Relaxed crystal structures

K4W2OCl10 (I4/mmm), relaxed in r2SCAN+rVV10:
{"group": "I4/mmm", "cell": {"a": 7.041, "c": 17.481}, "sites": [["K", "4c", 0, 0.5, 0], ["K", "4d", 0, 0.5, 0.25], ["W", "4e", 0, 0, 0.1068], ["O", "2a", 0, 0, 0], ["Cl", "4e", 0, 0, 0.2447], ["Cl", "16m", 0.2423, 0.2423, 0.1125]]}

WOCl4 (I4), relaxed in r2SCAN:
{"group": "I4", "cell": {"a": 8.777, "c": 3.931}, "sites": [["W", "2a", 0, 0, 0], ["O", "2a", 0, 0, 0.4392], ["Cl", "8c", 0.2505, 0.0658, 0.9231]]}

GdWO3N (Cc), relaxed in r2SCAN+rVV10:
{"group": "Cc", "cell": {"a": 7.164, "b": 11.301, "c": 5.099, "beta": 132.09}, "sites": [["Gd", "4a", 0, 0.6289, 0.25], ["W", "4a", 0.0006, 0.1124, 0.2408], ["N", "4a", 0.1481, 0.2053, 0.1533], ["O", "4a", 0.8518, 0.2061, 0.3474], ["O", "4a", 0.7447, 0.037, 0.8142], ["O", "4a", 0.2446, 0.0367, 0.6752]]}

LaWO3N (Cc), relaxed in r2SCAN+rVV10:
{"group": "Cc", "cell": {"a": 7.485, "b": 11.864, "c": 5.286, "beta": 133.53}, "sites": [["La", "4a", 0, 0.628, 0.25], ["W", "4a", -0.0014, 0.1192, 0.2384], ["N", "4a", 0.1339, 0.2026, 0.1334], ["O", "4a", 0.855, 0.2074, 0.3397], ["O", "4a", 0.7552, 0.0369, 0.8425], ["O", "4a", 0.2489, 0.0428, 0.6428]]}

W2ON2 (R3m), relaxed in r2SCAN+rVV10:
{"group": "R3m", "cell": {"a": 2.864, "c": 23.018}, "sites": [["W", "3a", 0, 0, 0.726], ["W", "3a", 0, 0, 0.6003], ["N", "3a", 0, 0, 0.0002], ["N", "3a", 0, 0, 0.8849], ["O", "3a", 0, 0, 0.1112]]}

CeWO3N (Cc), relaxed in r2SCAN+rVV10:
{"group": "Cc", "cell": {"a": 7.409, "b": 11.708, "c": 5.242, "beta": 133.18}, "sites": [["Ce", "4a", 0, 0.6284, 0.25], ["W", "4a", 0.9995, 0.1178, 0.2389], ["N", "4a", 0.1403, 0.2036, 0.1412], ["O", "4a", 0.8543, 0.207, 0.3412], ["O", "4a", 0.7539, 0.037, 0.8352], ["O", "4a", 0.2482, 0.0414, 0.6497]]}

CmWO3N (Cc), relaxed in r2SCAN+rVV10:
{"group": "Cc", "cell": {"a": 7.297, "b": 11.498, "c": 5.173, "beta": 132.83}, "sites": [["Cm", "4a", 0, 0.629, 0.25], ["W", "4a", 0.0004, 0.1161, 0.2392], ["N", "4a", 0.144, 0.2047, 0.144], ["O", "4a", 0.8528, 0.2074, 0.3423], ["O", "4a", 0.7508, 0.0365, 0.8254], ["O", "4a", 0.2488, 0.0395, 0.6601]]}

LaWO3N (P1), relaxed in r2SCAN+rVV10:
{"group": "P1", "cell": {"a": 5.334, "b": 5.388, "c": 6.981, "alpha": 67.19, "beta": 68.75, "gamma": 90.43}, "sites": [["La", "1a", 0.375, 0.625, 0.25], ["La", "1a", 0.6293, 0.3733, 0.752], ["W", "1a", 0.8787, 0.124, 0.2519], ["W", "1a", 0.1193, 0.8694, 0.7391], ["N", "1a", 0.939, 0.807, 0.421], ["O", "1a", 0.637, 0.2689, 0.4256], ["O", "1a", 0.7039, 0.054, 0.0923], ["O", "1a", 0.2139, 0.3453, 0.0902], ["O", "1a", 0.0557, 0.2104, 0.5838], ["O", "1a", 0.3498, 0.6889, 0.5927], ["O", "1a", 0.275, 0.9331, 0.9136], ["N", "1a", 0.804, 0.6464, 0.9183]]}

YWO3N (Cc), relaxed in r2SCAN+rVV10:
{"group": "Cc", "cell": {"a": 7.061, "b": 11.157, "c": 5.048, "beta": 131.71}, "sites": [["Y", "4a", 0, 0.629, 0.25], ["W", "4a", 0.0009, 0.1102, 0.2413], ["N", "4a", 0.15, 0.2059, 0.1566], ["O", "4a", 0.8501, 0.2055, 0.3497], ["O", "4a", 0.7403, 0.0373, 0.8059], ["O", "4a", 0.2432, 0.0354, 0.6867]]}
